Relaxed crystal structures

MgTi5O10 (P21), relaxed in r2SCAN+U:
{"group": "P2_1", "cell": {"a": 5.246, "b": 10.025, "c": 7.504, "beta": 109.64}, "sites": [["Mg", "2a", 0.0406, 0, 0.1524], ["Ti", "2a", 0.046, 0.186, 0.8211], ["Ti", "2a", 0.0486, 0.8116, 0.8194], ["Ti", "2a", 0.4518, 0.6839, 0.683], ["Ti", "2a", 0.454, 0.3166, 0.6833], ["Ti", "2a", 0.4586, 0.499, 0.3454], ["O", "2a", 0.0877, 0.4991, 0.1411], ["O", "2a", 0.1709, 0.6403, 0.7722], ["O", "2a", 0.1819, 0.3618, 0.7709], ["O", "2a", 0.2107, 0.186, 0.0872], ["O", "2a", 0.2215, 0.8162, 0.0944], ["O", "2a", 0.2851, 0.317, 0.4059], ["O", "2a", 0.286, 0.6826, 0.3962], ["O", "2a", 0.3127, 0.8704, 0.729], ["O", "2a", 0.3163, 0.1345, 0.726], ["O", "2a", 0.4157, 0.9948, 0.3656]]}

TiBO3 (C2/c), relaxed in r2SCAN+U:
{"group": "C2/c", "cell": {"a": 8.184, "b": 4.633, "c": 5.675, "beta": 118.16}, "sites": [["Ti", "4c", 0.25, 0.25, 0], ["B", "4e", 0, 0.2503, 0.25], ["O", "4e", 0, 0.5467, 0.25], ["O", "8f", 0.1458, 0.0997, 0.2514]]}

TiPO4 (Cmcm), relaxed in r2SCAN+U:
{"group": "Cmcm", "cell": {"a": 5.305, "b": 7.932, "c": 6.434}, "sites": [["Ti", "4a", 0, 0, 0], ["P", "4c", 0, 0.3496, 0.25], ["O", "8f", 0, 0.2423, 0.0542], ["O", "8g", 0.2411, 0.4617, 0.25]]}

Ti2Si2O7 (C2/m), relaxed in r2SCAN+U:
{"group": "C2/m", "cell": {"a": 6.401, "b": 8.435, "c": 4.606, "beta": 101.97}, "sites": [["Ti", "4g", 0, 0.3106, 0], ["Si", "4i", 0.2282, 0, 0.4067], ["O", "2c", 0, 0, 0.5], ["O", "4i", 0.3957, 0, 0.7249], ["O", "8j", 0.2397, 0.1589, 0.2075]]}

Ti2Si2O7 (C2/m), relaxed in HSE06:
{"group": "C2/m", "cell": {"a": 6.397, "b": 8.382, "c": 4.632, "beta": 102.74}, "sites": [["Ti", "4g", 0, 0.3101, 0], ["Si", "4i", 0.2268, 0, 0.4069], ["O", "2c", 0, 0, 0.5], ["O", "4i", 0.3972, 0, 0.7252], ["O", "8j", 0.2357, 0.1596, 0.2075]]}

TiO(OH) (Pnma), relaxed in r2SCAN+U:
{"group": "Pbnm", "cell": {"a": 4.738, "b": 9.98, "c": 3.146}, "sites": [["Ti", "4c", 0.0493, 0.8521, 0.25], ["O", "4c", 0.6908, 0.1991, 0.25], ["O", "4c", 0.1942, 0.0524, 0.25], ["H", "4c", 0.392, 0.0809, 0.25]]}

Mg2TiO3 (Immm), relaxed in r2SCAN+U:
{"group": "Immm", "cell": {"a": 3, "b": 9.222, "c": 4.299}, "sites": [["Ti", "2a", 0, 0, 0], ["Mg", "4g", 0, 0.3308, 0], ["O", "2c", 0.5, 0.5, 0], ["O", "4h", 0, 0.3231, 0.5]]}

BeTi2O4 (P21/c), relaxed in r2SCAN+U:
{"group": "P2_1/c", "cell": {"a": 5.875, "b": 4.629, "c": 10.218, "beta": 90.6}, "sites": [["Be", "4e", 0.2494, 0.0718, 0.4029], ["Ti", "2a", 0, 0, 0], ["Ti", "2b", 0.5, 0, 0], ["Ti", "4e", 0.2518, 0.5186, 0.2247], ["O", "4e", 0.0222, 0.2363, 0.3383], ["O", "4e", 0.2467, 0.733, 0.4041], ["O", "4e", 0.2567, 0.223, 0.5526], ["O", "4e", 0.4632, 0.2396, 0.3319]]}

BeIn2O4 (Pnma), no spin, relaxed in r2SCAN+U:
{"group": "Pnma", "cell": {"a": 10.595, "b": 6.233, "c": 4.813}, "sites": [["Be", "4c", 0.0955, 0.25, 0.4313], ["In", "4a", 0, 0, 0], ["In", "4c", 0.2768, 0.25, 0.9888], ["O", "4c", 0.0941, 0.25, 0.7612], ["O", "4c", 0.4484, 0.25, 0.2175], ["O", "8d", 0.1628, 0.0381, 0.2729]]}
